Relaxed crystal structures

Li3Hf3N5 (R3m), relaxed in r2SCAN:
{"group": "R3m", "cell": {"a": 3.241, "c": 40.406}, "sites": [["N", "3a", 0, 0, 0], ["Hf", "3a", 0, 0, 0.3601], ["N", "3a", 0, 0, 0.7262], ["Li", "3a", 0, 0, 0.0763], ["Li", "3a", 0, 0, 0.7761], ["N", "3a", 0, 0, 0.1362], ["Hf", "3a", 0, 0, 0.4966], ["N", "3a", 0, 0, 0.862], ["Hf", "3a", 0, 0, 0.2337], ["N", "3a", 0, 0, 0.5877], ["Li", "3a", 0, 0, 0.6389]]}

BeHfN2 (P63mc), relaxed in r2SCAN:
{"group": "P6_3mc", "cell": {"a": 3.157, "c": 9.632}, "sites": [["Hf", "2b", "1/3", "2/3", 0], ["N", "2a", 0, 0, 0.1043], ["Be", "2a", 0, 0, 0.2731], ["N", "2b", "1/3", "2/3", 0.3547]]}

ZnHfN2 (R-3m), relaxed in r2SCAN:
{"group": "R-3m", "cell": {"a": 3.48, "c": 26.626}, "sites": [["Hf", "6c", 0, 0, 0.3838], ["N", "6c", 0, 0, 0.301], ["N", "6c", 0, 0, 0.1141], ["Zn", "6c", 0, 0, 0.1983]]}

BeHf4N5 (R3m), relaxed in r2SCAN:
{"group": "R3m", "cell": {"a": 3.163, "c": 38.806}, "sites": [["N", "3a", 0, 0, 0], ["Hf", "3a", 0, 0, 0.7015], ["N", "3a", 0, 0, 0.4008], ["Hf", "3a", 0, 0, 0.101], ["N", "3a", 0, 0, 0.8051], ["Hf", "3a", 0, 0, 0.1748], ["N", "3a", 0, 0, 0.542], ["Hf", "3a", 0, 0, 0.911], ["N", "3a", 0, 0, 0.2712], ["Be", "3a", 0, 0, 0.3125]]}

Mn3Hf2N4 (Cm), relaxed in r2SCAN:
{"group": "Cm", "cell": {"a": 5.449, "b": 3.199, "c": 12.764, "beta": 97.53}, "sites": [["Mn", "2a", 0, 0, 0], ["Mn", "2a", 0.12, 0, 0.4346], ["Mn", "2a", 0.5517, 0, 0.8211], ["Hf", "2a", 0.7128, 0, 0.1995], ["Hf", "2a", 0.8368, 0, 0.6257], ["N", "2a", 0.073, 0, 0.2801], ["N", "2a", 0.2016, 0, 0.7236], ["N", "2a", 0.3474, 0, 0.0921], ["N", "2a", 0.4728, 0, 0.5246]]}

ZnHfN2 (P3m1), relaxed in PBEsol:
{"group": "P3m1", "cell": {"a": 3.233, "c": 5.25}, "sites": [["Hf", "1a", 0, 0, 0], ["N", "1b", "1/3", "2/3", 0.1867], ["Zn", "1b", "1/3", "2/3", 0.5526], ["N", "1c", "2/3", "1/3", 0.7454]]}
